Relaxed crystal structures

Sc15C19 (P4/mnc), relaxed in r2SCAN:
{"group": "P4/mnc", "cell": {"a": 7.541, "c": 14.583}, "sites": [["Sc", "2a", 0, 0, 0], ["Sc", "4e", 0, 0, 0.3334], ["Sc", "8h", 0.2042, 0.4078, 0], ["Sc", "16i", 0.0983, 0.7165, 0.1463], ["C", "2b", 0, 0, 0.5], ["C", "4e", 0, 0, 0.1611], ["C", "8g", 0.3494, 0.8494, 0.25], ["C", "8h", 0.1032, 0.698, 0], ["C", "16i", 0.0942, 0.3029, 0.333]]}

CuC32N8F16 (P-1), relaxed in r2SCAN:
{"group": "P-1", "cell": {"a": 4.89, "b": 10.296, "c": 14.953, "alpha": 73.81, "beta": 88.01, "gamma": 81.64}, "sites": [["Cu", "1a", 0, 0, 0], ["C", "2i", 0.128, 0.2291, 0.8414], ["C", "2i", 0.1723, 0.9001, 0.1983], ["C", "2i", 0.2921, 0.9678, 0.644], ["C", "2i", 0.2892, 0.3413, 0.8176], ["C", "2i", 0.3225, 0.441, 0.7354], ["C", "2i", 0.3499, 0.9047, 0.7376], ["C", "2i", 0.3491, 0.2207, 0.9708], ["C", "2i", 0.345, 0.9286, 0.2654], ["C", "2i", 0.3604, 0.4707, 0.1835], ["C", "2i", 0.3667, 0.0816, 0.1222], ["C", "2i", 0.3926, 0.5707, 0.1011], ["C", "2i", 0.4139, 0.0818, 0.5963], ["C", "2i", 0.4033, 0.8655, 0.3588], ["C", "2i", 0.4305, 0.3356, 0.8993], ["C", "2i", 0.4682, 0.0433, 0.2172], ["C", "2i", 0.5013, 0.4648, 0.2644], ["N", "2i", 0.0276, 0.7973, 0.2198], ["N", "2i", 0.1684, 0.1599, 0.9335], ["N", "2i", 0.1901, 0.994, 0.1138], ["N", "2i", 0.4435, 0.1852, 0.057], ["F", "2i", 0.1183, 0.9206, 0.5987], ["F", "2i", 0.1925, 0.3791, 0.1866], ["F", "2i", 0.1915, 0.4504, 0.6572], ["F", "2i", 0.2254, 0.7977, 0.7804], ["F", "2i", 0.25, 0.5732, 0.0264], ["F", "2i", 0.2906, 0.7578, 0.407], ["F", "2i", 0.3532, 0.1389, 0.5069], ["F", "2i", 0.4658, 0.3668, 0.3412]]}

Ti4MoC5 (R-3m), relaxed in r2SCAN:
{"group": "R-3m", "cell": {"a": 3.056, "c": 37.658}, "sites": [["Ti", "6c", 0, 0, 0.1997], ["Ti", "6c", 0, 0, 0.4005], ["Mo", "3a", 0, 0, 0], ["C", "3b", 0, 0, 0.5], ["C", "6c", 0, 0, 0.0999], ["C", "6c", 0, 0, 0.2998]]}

Ti4MoC5 (I4/m), relaxed in r2SCAN:
{"group": "I4/m", "cell": {"a": 6.84, "c": 4.322}, "sites": [["Mo", "2a", 0, 0, 0], ["Ti", "8h", 0.1998, 0.4022, 0], ["C", "2b", 0, 0, 0.5], ["C", "8h", 0.3013, 0.1014, 0]]}

Th8MgC5 (C2/m), relaxed in r2SCAN:
{"group": "C2/m", "cell": {"a": 19.168, "b": 3.692, "c": 9.506, "beta": 103.9}, "sites": [["Th", "4i", 0.0769, 0, 0.661], ["Th", "4i", 0.2621, 0, 0.3345], ["Th", "4i", 0.3322, 0, 0.0054], ["Th", "4i", 0.4098, 0, 0.6602], ["Mg", "2a", 0, 0, 0], ["C", "2d", 0, 0.5, 0.5], ["C", "4i", 0.1639, 0, 0.4879], ["C", "4i", 0.2043, 0, 0.8497]]}
